Relaxed structures: Pnma Ni2Ge(001) on P63mc GaN(11-20)

3 cells of Ni2Ge(001) on 2 of GaN(11-20), with [100] along [0001]; the film is strained by +2.5% and −3.0% in the plane and +0.8% along its normal. The learned potential PET-MAD placed the film on the substrate, for up to three pairs of terminations. DFT then relaxed up to 6 Å on each side of the interface, with the rest of the substrate held and the rest of the film rigid, and the same atoms of each slab alone.

The interface (48 Ga, 24 Ge, 48 N and 48 Ni atoms), relaxed in r2SCAN+rVV10:
168
Lattice="5.1828 0 0 0 11.0241 0 0 0 46.08" pbc="T T F"
N 3.25 0.934 6.804
N 0.658 4.575 6.804
N 3.25 6.446 6.804
N 0.658 10.087 6.804
Ga 5.057 0.725 7.032
Ga 2.465 4.783 7.03
Ga 5.057 6.237 7.032
Ga 2.465 10.295 7.03
N 0.642 1.835 8.391
Ga 2.592 1.857 8.352
N 3.233 3.675 8.391
Ga 5.181 3.653 8.352
N 0.642 7.347 8.391
Ga 2.592 7.369 8.352
N 3.233 9.187 8.391
Ga 5.181 9.165 8.352
N 3.223 0.927 9.98
Ga 5.177 0.911 10.008
N 0.632 4.583 9.98
Ga 2.586 4.6 10.008
N 3.223 6.439 9.98
Ga 5.177 6.424 10.008
N 0.632 10.095 9.98
Ga 2.586 10.112 10.008
N 0.639 1.837 11.575
Ga 2.591 1.837 11.575
Ga 0 3.675 11.575
N 3.23 3.675 11.575
N 0.639 7.349 11.575
Ga 2.591 7.349 11.575
Ga 0 9.187 11.575
N 3.23 9.187 11.575
Ga 0 0.919 13.166
N 3.23 0.919 13.166
N 0.639 4.593 13.166
Ga 2.591 4.593 13.166
Ga 0 6.431 13.166
N 3.23 6.431 13.166
N 0.639 10.105 13.166
Ga 2.591 10.105 13.166
N 0.639 1.837 14.757
Ga 2.591 1.837 14.757
Ga 0 3.675 14.757
N 3.23 3.675 14.757
N 0.639 7.349 14.757
Ga 2.591 7.349 14.757
Ga 0 9.187 14.757
N 3.23 9.187 14.757
Ga 0 0.919 16.348
N 3.23 0.919 16.348
N 0.639 4.593 16.348
Ga 2.591 4.593 16.348
Ga 0 6.431 16.348
N 3.23 6.431 16.348
N 0.639 10.105 16.348
Ga 2.591 10.105 16.348
N 0.639 1.837 17.94
Ga 2.591 1.837 17.94
Ga 0 3.675 17.94
N 3.23 3.675 17.94
N 0.639 7.349 17.94
Ga 2.591 7.349 17.94
Ga 0 9.187 17.94
N 3.23 9.187 17.94
Ga 0 0.917 19.538
N 3.232 0.918 19.521
N 0.634 4.586 19.542
Ga 2.587 4.591 19.517
N 3.232 6.423 19.511
Ga 5.182 6.428 19.526
N 0.642 10.11 19.53
Ga 2.591 10.111 19.516
Ga 2.578 1.828 21.094
Ga 5.172 3.644 21.126
N 3.225 3.655 21.095
N 0.643 7.367 21.111
Ga 2.591 7.374 21.07
Ga 0.005 9.203 21.13
N 3.242 9.198 21.09
N 0.629 1.81 21.16
Ga 2.575 4.614 22.642
N 3.238 6.412 22.611
N 3.227 0.908 22.687
N 0.644 4.604 22.686
Ga 0.001 6.417 22.677
N 0.679 10.098 22.741
Ga 2.624 10.093 22.705
Ga 5.179 0.906 22.799
N 3.354 9.098 24.147
Ga 2.523 1.867 24.167
N 3.232 3.703 24.21
Ga 2.631 7.319 24.2
N 0.572 1.969 24.343
Ga 0.154 9.062 24.325
Ga 0.028 3.891 24.368
N 0.617 7.165 24.351
Ni 4.262 6.328 25.717
Ni 4.279 2.014 25.759
Ni 3.793 9.821 25.874
Ni 1.468 6.248 26.04
Ge 2.802 4.299 26.055
Ni 1.425 2.299 26.274
Ni 1.355 9.782 26.395
Ni 0.005 4.255 26.812
Ge 2.775 0.591 26.92
Ge 2.805 7.935 26.947
Ni 5.153 7.985 27.303
Ni 5.123 0.515 27.36
Ni 3.257 2.757 27.924
Ni 3.271 5.821 27.954
Ni 3.402 9.789 28.266
Ge 0.433 2.522 28.435
Ge 0.487 6.002 28.363
Ge 0.563 9.76 28.626
Ni 1.87 0.679 29.169
Ni 1.878 7.839 29.174
Ni 1.812 4.274 29.277
Ni 4.465 4.27 29.754
Ni 4.474 7.918 29.838
Ni 4.467 0.611 29.872
Ge 3.083 2.445 30.375
Ge 3.093 6.09 30.389
Ge 3.121 9.776 30.513
Ni 0.753 2.435 30.815
Ni 0.746 6.091 30.8
Ni 0.805 9.769 30.892
Ni 2.473 0.595 31.738
Ni 2.473 4.27 31.738
Ni 2.473 7.945 31.738
Ge 0.145 0.583 32.113
Ge 0.145 4.257 32.113
Ge 0.145 7.932 32.113
Ni 3.962 2.431 32.772
Ni 3.962 6.105 32.772
Ni 3.962 9.78 32.772
Ni 1.37 2.43 33.41
Ni 1.37 6.105 33.41
Ni 1.37 9.78 33.41
Ge 2.735 0.583 34.07
Ge 2.735 4.257 34.07
Ge 2.735 7.932 34.07
Ni 5.058 0.588 34.428
Ni 5.058 4.263 34.428
Ni 5.058 7.938 34.428
Ni 3.386 2.421 35.365
Ni 3.386 6.096 35.365
Ni 3.386 9.77 35.365
Ge 0.554 2.424 35.727
Ge 0.554 6.099 35.727
Ge 0.554 9.774 35.727
Ni 1.911 0.586 36.383
Ni 1.911 4.261 36.383
Ni 1.911 7.936 36.383
Ni 4.524 0.586 36.926
Ni 4.524 4.261 36.926
Ni 4.524 7.936 36.926
Ge 3.262 2.422 37.754
Ge 3.262 6.097 37.754
Ge 3.262 9.772 37.754
Ni 0.861 2.424 38.079
Ni 0.861 6.098 38.079
Ni 0.861 9.773 38.079
Ni 2.493 0.586 38.855
Ni 2.493 4.26 38.855
Ni 2.493 7.935 38.855
Ge 5.17 0.586 39.294
Ge 5.17 4.261 39.294
Ge 5.17 7.936 39.294

The strained slab of Pnma Ni2Ge(001) alone (24 Ge and 48 Ni atoms), relaxed in r2SCAN+rVV10:
72
Lattice="5.1828 0 0 0 11.0241 0 0 0 26.88" pbc="T T F"
Ni 4.098 2.424 6.732
Ni 4.098 6.099 6.732
Ni 4.098 9.773 6.732
Ni 1.338 2.424 7.204
Ni 1.338 6.098 7.204
Ni 1.338 9.773 7.204
Ge 2.747 0.587 7.341
Ge 2.747 4.261 7.341
Ge 2.747 7.936 7.341
Ni 5.032 0.586 8.06
Ni 5.032 4.261 8.06
Ni 5.032 7.936 8.06
Ni 3.297 2.424 8.982
Ni 3.297 6.099 8.982
Ni 3.297 9.773 8.982
Ge 0.487 2.424 9.347
Ge 0.487 6.098 9.347
Ge 0.487 9.773 9.347
Ni 1.864 0.586 10.02
Ni 1.864 4.261 10.02
Ni 1.864 7.936 10.02
Ni 4.456 0.586 10.624
Ni 4.456 4.26 10.624
Ni 4.456 7.935 10.624
Ge 3.067 2.426 11.288
Ge 3.067 6.1 11.288
Ge 3.067 9.775 11.288
Ni 0.734 2.419 11.683
Ni 0.734 6.094 11.683
Ni 0.734 9.768 11.683
Ni 2.413 0.591 12.574
Ni 2.413 4.266 12.574
Ni 2.413 7.941 12.574
Ge 0.085 0.579 12.949
Ge 0.085 4.253 12.949
Ge 0.085 7.928 12.949
Ni 3.902 2.427 13.607
Ni 3.902 6.101 13.607
Ni 3.902 9.776 13.607
Ni 1.31 2.426 14.246
Ni 1.31 6.101 14.246
Ni 1.31 9.776 14.246
Ge 2.675 0.579 14.906
Ge 2.675 4.253 14.906
Ge 2.675 7.928 14.906
Ni 4.998 0.584 15.264
Ni 4.998 4.259 15.264
Ni 4.998 7.934 15.264
Ni 3.326 2.417 16.201
Ni 3.326 6.092 16.201
Ni 3.326 9.766 16.201
Ge 0.494 2.42 16.563
Ge 0.494 6.095 16.563
Ge 0.494 9.77 16.563
Ni 1.851 0.582 17.218
Ni 1.851 4.257 17.218
Ni 1.851 7.932 17.218
Ni 4.465 0.582 17.762
Ni 4.465 4.257 17.762
Ni 4.465 7.932 17.762
Ge 3.202 2.418 18.589
Ge 3.202 6.093 18.589
Ge 3.202 9.768 18.589
Ni 0.801 2.42 18.915
Ni 0.801 6.094 18.915
Ni 0.801 9.769 18.915
Ni 2.433 0.582 19.691
Ni 2.433 4.256 19.691
Ni 2.433 7.931 19.691
Ge 5.11 0.582 20.13
Ge 5.11 4.257 20.13
Ge 5.11 7.932 20.13

The interface (48 Ga, 24 Ge, 48 N and 48 Ni atoms), relaxed in r2SCAN+rVV10:
168
Lattice="5.1828 0 0 0 11.0241 0 0 0 46.08" pbc="T T F"
N 3.25 0.934 6.832
N 0.658 4.575 6.833
N 3.25 6.446 6.832
N 0.658 10.087 6.833
Ga 5.057 0.725 7.061
Ga 2.465 4.783 7.059
Ga 5.057 6.237 7.061
Ga 2.465 10.295 7.059
N 0.642 1.835 8.419
Ga 2.592 1.857 8.381
N 3.233 3.675 8.419
Ga 5.181 3.653 8.38
N 0.642 7.347 8.419
Ga 2.592 7.369 8.381
N 3.233 9.187 8.419
Ga 5.181 9.165 8.38
N 3.223 0.927 10.009
Ga 5.177 0.911 10.037
N 0.632 4.583 10.009
Ga 2.586 4.6 10.037
N 3.223 6.439 10.009
Ga 5.177 6.424 10.037
N 0.632 10.095 10.009
Ga 2.586 10.112 10.037
N 0.639 1.837 11.604
Ga 2.591 1.837 11.604
Ga 0 3.675 11.604
N 3.23 3.675 11.604
N 0.639 7.349 11.604
Ga 2.591 7.349 11.604
Ga 0 9.187 11.604
N 3.23 9.187 11.604
Ga 0 0.919 13.195
N 3.23 0.919 13.195
N 0.639 4.593 13.195
Ga 2.591 4.593 13.195
Ga 0 6.431 13.195
N 3.23 6.431 13.195
N 0.639 10.105 13.195
Ga 2.591 10.105 13.195
N 0.639 1.837 14.786
Ga 2.591 1.837 14.786
Ga 0 3.675 14.786
N 3.23 3.675 14.786
N 0.639 7.349 14.786
Ga 2.591 7.349 14.786
Ga 0 9.187 14.786
N 3.23 9.187 14.786
Ga 0 0.919 16.377
N 3.23 0.919 16.377
N 0.639 4.593 16.377
Ga 2.591 4.593 16.377
Ga 0 6.431 16.377
N 3.23 6.431 16.377
N 0.639 10.105 16.377
Ga 2.591 10.105 16.377
N 0.639 1.837 17.968
Ga 2.591 1.837 17.968
Ga 0 3.675 17.968
N 3.23 3.675 17.968
N 0.639 7.349 17.968
Ga 2.591 7.349 17.968
Ga 0 9.187 17.968
N 3.23 9.187 17.968
N 3.228 0.892 19.531
Ga 5.174 0.891 19.528
N 0.647 4.615 19.535
Ga 2.595 4.607 19.537
Ga 0.012 6.45 19.58
N 3.24 6.444 19.566
N 0.628 10.081 19.587
Ga 2.581 10.087 19.565
N 0.634 1.832 21.081
Ga 2.575 1.819 21.089
N 3.244 3.64 21.088
Ga 0.006 3.666 21.098
N 0.667 7.366 21.197
Ga 2.617 7.365 21.163
N 3.214 9.202 21.18
Ga 5.163 9.187 21.21
Ga 2.606 4.591 22.636
N 3.211 0.897 22.688
Ga 5.15 0.963 22.668
N 0.679 4.567 22.652
N 3.331 6.38 22.682
Ga 0.088 6.397 22.787
N 0.594 10.148 22.801
Ga 2.532 10.086 22.785
N 0.634 1.931 24.161
Ga 2.535 1.927 24.154
N 3.259 3.724 24.227
Ga 0.046 3.733 24.327
N 3.229 9.073 24.28
Ga 2.8 7.097 24.364
N 0.86 6.857 24.53
Ga 5.079 9.728 24.573
Ni 0.612 1.029 25.841
Ni 0.604 5.46 25.846
Ge 2.844 4.648 25.904
Ni 0.55 8.017 25.971
Ge 2.752 8.889 26.173
Ge 3.176 1.111 26.348
Ni 3.778 6.7 26.685
Ni 4.405 3.162 27.033
Ni 4.481 10.272 26.973
Ni 1.816 3.106 27.492
Ni 1.806 10.513 27.598
Ni 1.671 6.764 27.783
Ge 0.427 1.305 28.18
Ge 0.355 4.927 28.161
Ge 0.375 8.604 28.265
Ni 3.207 4.931 28.516
Ni 3.213 8.61 28.554
Ni 3.28 1.306 28.661
Ni 4.947 3.115 29.537
Ni 4.891 6.748 29.477
Ni 4.965 10.491 29.517
Ge 2.595 3.148 29.871
Ge 2.636 6.765 29.904
Ge 2.636 10.443 29.891
Ni 1.284 1.276 30.527
Ni 1.228 4.962 30.532
Ni 1.243 8.602 30.536
Ni 3.861 1.27 31.204
Ni 3.837 4.938 31.178
Ni 3.849 8.621 31.179
Ge 0.029 3.111 31.839
Ge 0.029 6.785 31.839
Ge 0.029 10.46 31.839
Ni 2.355 3.098 32.214
Ni 2.355 6.772 32.214
Ni 2.355 10.447 32.214
Ni 0.676 1.278 33.118
Ni 0.676 4.952 33.118
Ni 0.676 8.627 33.118
Ge 3.004 1.265 33.493
Ge 3.004 4.94 33.493
Ge 3.004 8.614 33.493
Ni 4.37 3.113 34.151
Ni 4.37 6.788 34.151
Ni 4.37 10.463 34.151
Ni 1.758 3.109 34.736
Ni 1.758 6.784 34.736
Ni 1.758 10.459 34.736
Ge 0.425 1.272 35.485
Ge 0.425 4.947 35.485
Ge 0.425 8.621 35.485
Ni 3.271 1.274 35.795
Ni 3.271 4.948 35.795
Ni 3.271 8.623 35.795
Ni 4.926 3.11 36.745
Ni 4.926 6.784 36.745
Ni 4.926 10.459 36.745
Ge 2.515 3.111 37.032
Ge 2.515 6.785 37.032
Ge 2.515 10.46 37.032
Ni 1.151 1.274 37.948
Ni 1.151 4.949 37.948
Ni 1.151 8.623 37.948
Ni 3.781 1.275 38.276
Ni 3.781 4.949 38.276
Ni 3.781 8.624 38.276
Ge 5.066 3.112 39.161
Ge 5.066 6.786 39.161
Ge 5.066 10.461 39.161
Ni 2.322 3.111 39.257
Ni 2.322 6.786 39.257
Ni 2.322 10.46 39.257

The strained slab of Pnma Ni2Ge(001) alone (24 Ge and 48 Ni atoms), relaxed in r2SCAN+rVV10:
72
Lattice="5.1828 0 0 0 11.0241 0 0 0 26.88" pbc="T T F"
Ni 0.76 1.242 6.848
Ni 0.759 4.916 6.848
Ni 0.76 8.589 6.848
Ge 3.188 1.241 6.932
Ge 3.187 4.916 6.933
Ge 3.188 8.589 6.932
Ni 4.495 3.078 7.811
Ni 4.495 6.753 7.811
Ni 4.497 10.427 7.811
Ni 1.95 3.078 8.146
Ni 1.95 6.753 8.148
Ni 1.952 10.427 8.142
Ge 0.544 1.24 9.067
Ge 0.544 4.915 9.067
Ge 0.544 8.591 9.067
Ni 3.308 1.24 9.368
Ni 3.308 4.915 9.369
Ni 3.308 8.59 9.369
Ni 4.962 3.077 10.299
Ni 4.963 6.753 10.299
Ni 4.961 10.427 10.299
Ge 2.628 3.077 10.629
Ge 2.628 6.752 10.629
Ge 2.627 10.427 10.629
Ni 1.295 1.239 11.334
Ni 1.296 4.914 11.334
Ni 1.296 8.589 11.334
Ni 3.863 1.24 11.971
Ni 3.863 4.914 11.971
Ni 3.863 8.589 11.971
Ge 0.043 3.081 12.616
Ge 0.043 6.756 12.616
Ge 0.043 10.431 12.616
Ni 2.369 3.068 12.991
Ni 2.369 6.743 12.991
Ni 2.369 10.418 12.991
Ni 0.691 1.248 13.895
Ni 0.691 4.923 13.895
Ni 0.691 8.598 13.895
Ge 3.019 1.236 14.27
Ge 3.019 4.91 14.27
Ge 3.019 8.585 14.27
Ni 4.384 3.084 14.928
Ni 4.384 6.758 14.928
Ni 4.384 10.433 14.928
Ni 1.773 3.08 15.514
Ni 1.773 6.755 15.514
Ni 1.773 10.429 15.514
Ge 0.439 1.243 16.263
Ge 0.439 4.917 16.263
Ge 0.439 8.592 16.263
Ni 3.285 1.244 16.573
Ni 3.285 4.919 16.573
Ni 3.285 8.594 16.573
Ni 4.941 3.08 17.522
Ni 4.941 6.755 17.522
Ni 4.941 10.43 17.522
Ge 2.53 3.081 17.809
Ge 2.53 6.756 17.809
Ge 2.53 10.431 17.809
Ni 1.166 1.245 18.726
Ni 1.166 4.919 18.726
Ni 1.166 8.594 18.726
Ni 3.796 1.245 19.053
Ni 3.796 4.92 19.053
Ni 3.796 8.595 19.053
Ge 5.081 3.082 19.939
Ge 5.081 6.757 19.939
Ge 5.081 10.432 19.939
Ni 2.336 3.082 20.034
Ni 2.336 6.756 20.034
Ni 2.336 10.431 20.034

The interface (48 Ga, 24 Ge, 48 N and 48 Ni atoms), relaxed in r2SCAN+rVV10:
168
Lattice="5.1828 0 0 0 11.0241 0 0 0 46.08" pbc="T T F"
N 3.25 0.934 6.752
N 0.658 4.575 6.752
N 3.25 6.446 6.752
N 0.658 10.087 6.752
Ga 5.057 0.725 6.98
Ga 2.465 4.783 6.978
Ga 5.057 6.237 6.98
Ga 2.465 10.295 6.978
N 0.642 1.835 8.339
Ga 2.592 1.857 8.3
N 3.233 3.675 8.338
Ga 5.181 3.653 8.3
N 0.642 7.347 8.339
Ga 2.592 7.369 8.3
N 3.233 9.187 8.338
Ga 5.181 9.165 8.3
N 3.223 0.927 9.928
N 0.632 4.583 9.928
N 3.223 6.439 9.928
N 0.632 10.095 9.928
Ga 5.177 0.911 9.956
Ga 2.586 4.6 9.956
Ga 5.177 6.424 9.956
Ga 2.586 10.112 9.956
N 0.639 1.837 11.523
Ga 2.591 1.837 11.523
Ga 0 3.675 11.523
N 3.23 3.675 11.523
N 0.639 7.349 11.523
Ga 2.591 7.349 11.523
Ga 0 9.187 11.523
N 3.23 9.187 11.523
Ga 0 0.919 13.114
N 3.23 0.919 13.114
N 0.639 4.593 13.114
Ga 2.591 4.593 13.114
Ga 0 6.431 13.114
N 3.23 6.431 13.114
N 0.639 10.105 13.114
Ga 2.591 10.105 13.114
N 0.639 1.837 14.705
Ga 2.591 1.837 14.705
Ga 0 3.675 14.705
N 3.23 3.675 14.705
N 0.639 7.349 14.705
Ga 2.591 7.349 14.705
Ga 0 9.187 14.705
N 3.23 9.187 14.705
Ga 0 0.919 16.296
N 3.23 0.919 16.296
N 0.639 4.593 16.296
Ga 2.591 4.593 16.296
Ga 0 6.431 16.296
N 3.23 6.431 16.296
N 0.639 10.105 16.296
Ga 2.591 10.105 16.296
N 0.639 1.837 17.887
Ga 2.591 1.837 17.887
Ga 0 3.675 17.887
N 3.23 3.675 17.887
N 0.639 7.349 17.887
Ga 2.591 7.349 17.887
Ga 0 9.187 17.887
N 3.23 9.187 17.887
Ga 0.001 0.923 19.486
N 3.23 0.923 19.482
N 0.642 4.594 19.474
Ga 2.593 4.585 19.478
Ga 0.001 6.431 19.472
N 3.236 6.415 19.457
N 0.642 10.112 19.475
Ga 2.592 10.111 19.465
Ga 5.182 3.668 21.048
Ga 2.59 7.337 21.022
N 0.646 7.36 21.05
N 3.246 9.163 21.033
N 0.635 1.835 21.086
Ga 2.584 1.841 21.073
N 3.232 3.675 21.081
Ga 0.013 9.194 21.069
N 3.244 0.871 22.627
N 0.657 4.647 22.616
N 3.247 6.417 22.605
Ga 2.606 10.093 22.589
Ga 5.179 0.918 22.715
Ga 2.591 4.592 22.677
Ga 0.006 6.47 22.662
N 0.67 10.115 22.659
Ga 0.015 3.65 24.084
Ga 2.574 7.413 24.103
Ga 2.519 1.601 24.241
N 0.65 1.892 24.245
N 3.286 3.518 24.156
N 0.671 7.358 24.214
N 3.328 9.216 24.166
Ga 0.116 9.209 24.321
Ge 2.841 10.06 25.812
Ge 3.013 3.319 26.025
Ni 0.583 6.462 26.002
Ge 3.316 6.417 26.134
Ni 0.635 2.927 26.254
Ni 0.655 10.117 26.455
Ni 2.516 1.11 26.763
Ni 2.152 4.862 27.339
Ni 2.252 8.265 27.261
Ge 0.062 1.042 27.492
Ge 5.081 4.763 27.519
Ge 5.08 8.249 27.468
Ni 3.806 10.21 28.064
Ni 3.846 2.86 28.166
Ni 3.76 6.536 28.4
Ni 1.212 2.856 28.844
Ni 1.146 6.577 28.893
Ni 1.229 10.228 28.89
Ge 2.608 1.028 29.304
Ge 2.545 4.692 29.603
Ge 2.553 8.401 29.555
Ni 4.909 1.02 29.839
Ni 4.893 4.689 29.879
Ni 4.893 8.417 29.857
Ni 3.181 2.8 30.758
Ni 3.186 6.557 30.832
Ni 3.181 10.275 30.754
Ge 0.326 2.847 31.153
Ge 0.315 6.553 31.163
Ge 0.318 10.231 31.173
Ni 1.682 1.03 31.817
Ni 1.682 4.704 31.817
Ni 1.682 8.379 31.817
Ni 4.273 1.03 32.455
Ni 4.273 4.705 32.455
Ni 4.273 8.38 32.455
Ge 2.907 2.877 33.114
Ge 2.907 6.551 33.114
Ge 2.907 10.226 33.114
Ni 0.581 2.864 33.489
Ni 0.581 6.538 33.489
Ni 0.581 10.213 33.489
Ni 2.259 1.044 34.393
Ni 2.259 4.718 34.393
Ni 2.259 8.393 34.393
Ge 5.105 1.031 34.774
Ge 5.105 4.706 34.774
Ge 5.105 8.38 34.774
Ni 3.724 2.874 35.453
Ni 3.724 6.548 35.453
Ni 3.724 10.223 35.453
Ni 1.115 2.873 36.051
Ni 1.115 6.548 36.051
Ni 1.115 10.222 36.051
Ge 2.506 1.036 36.709
Ge 2.506 4.71 36.709
Ge 2.506 8.385 36.709
Ni 4.836 1.036 37.075
Ni 4.836 4.71 37.075
Ni 4.836 8.385 37.075
Ni 3.081 2.873 38.029
Ni 3.081 6.548 38.029
Ni 3.081 10.223 38.029
Ge 0.207 2.874 38.682
Ge 0.207 6.548 38.682
Ge 0.207 10.223 38.682
Ni 1.592 1.036 38.831
Ni 1.592 4.711 38.831
Ni 1.592 8.386 38.831
Ni 4.031 1.038 39.322
Ni 4.031 4.713 39.322
Ni 4.031 8.388 39.322

The strained slab of Pnma Ni2Ge(001) alone (24 Ge and 48 Ni atoms), relaxed in r2SCAN+rVV10:
72
Lattice="5.1828 0 0 0 11.0241 0 0 0 26.88" pbc="T T F"
Ge 3.115 2.857 6.712
Ge 3.115 6.531 6.712
Ge 3.115 10.206 6.712
Ni 0.699 2.857 7.194
Ni 0.699 6.531 7.194
Ni 0.699 10.206 7.194
Ni 2.295 1.02 7.975
Ni 2.295 4.694 7.976
Ni 2.295 8.369 7.975
Ge 5.105 1.02 8.293
Ge 5.105 4.694 8.293
Ge 5.105 8.369 8.293
Ni 3.806 2.857 9.042
Ni 3.806 6.532 9.042
Ni 3.806 10.206 9.042
Ni 1.237 2.857 9.687
Ni 1.238 6.531 9.687
Ni 1.238 10.206 9.687
Ge 2.6 1.019 10.313
Ge 2.6 4.694 10.313
Ge 2.6 8.369 10.313
Ni 4.949 1.02 10.669
Ni 4.949 4.694 10.669
Ni 4.949 8.369 10.669
Ni 3.248 2.856 11.6
Ni 3.248 6.531 11.6
Ni 3.248 10.206 11.6
Ge 0.383 2.857 11.972
Ge 0.383 6.531 11.972
Ge 0.383 10.206 11.972
Ni 1.751 1.018 12.63
Ni 1.751 4.693 12.63
Ni 1.751 8.368 12.63
Ni 4.341 1.019 13.268
Ni 4.341 4.694 13.268
Ni 4.341 8.368 13.268
Ge 2.975 2.865 13.927
Ge 2.975 6.54 13.927
Ge 2.975 10.215 13.927
Ni 0.649 2.852 14.302
Ni 0.649 6.527 14.302
Ni 0.649 10.202 14.302
Ni 2.328 1.032 15.206
Ni 2.328 4.707 15.206
Ni 2.328 8.382 15.206
Ge 5.173 1.02 15.587
Ge 5.173 4.694 15.587
Ge 5.173 8.369 15.587
Ni 3.792 2.862 16.265
Ni 3.792 6.537 16.265
Ni 3.792 10.212 16.265
Ni 1.183 2.862 16.864
Ni 1.183 6.536 16.864
Ni 1.183 10.211 16.864
Ge 2.574 1.024 17.523
Ge 2.574 4.699 17.523
Ge 2.574 8.373 17.523
Ni 4.904 1.024 17.888
Ni 4.904 4.699 17.888
Ni 4.904 8.374 17.888
Ni 3.149 2.862 18.842
Ni 3.149 6.537 18.842
Ni 3.149 10.211 18.842
Ge 0.276 2.862 19.495
Ge 0.276 6.537 19.495
Ge 0.276 10.212 19.495
Ni 1.66 1.025 19.645
Ni 1.66 4.7 19.645
Ni 1.66 8.375 19.645
Ni 4.099 1.027 20.135
Ni 4.099 4.702 20.135
Ni 4.099 8.377 20.135
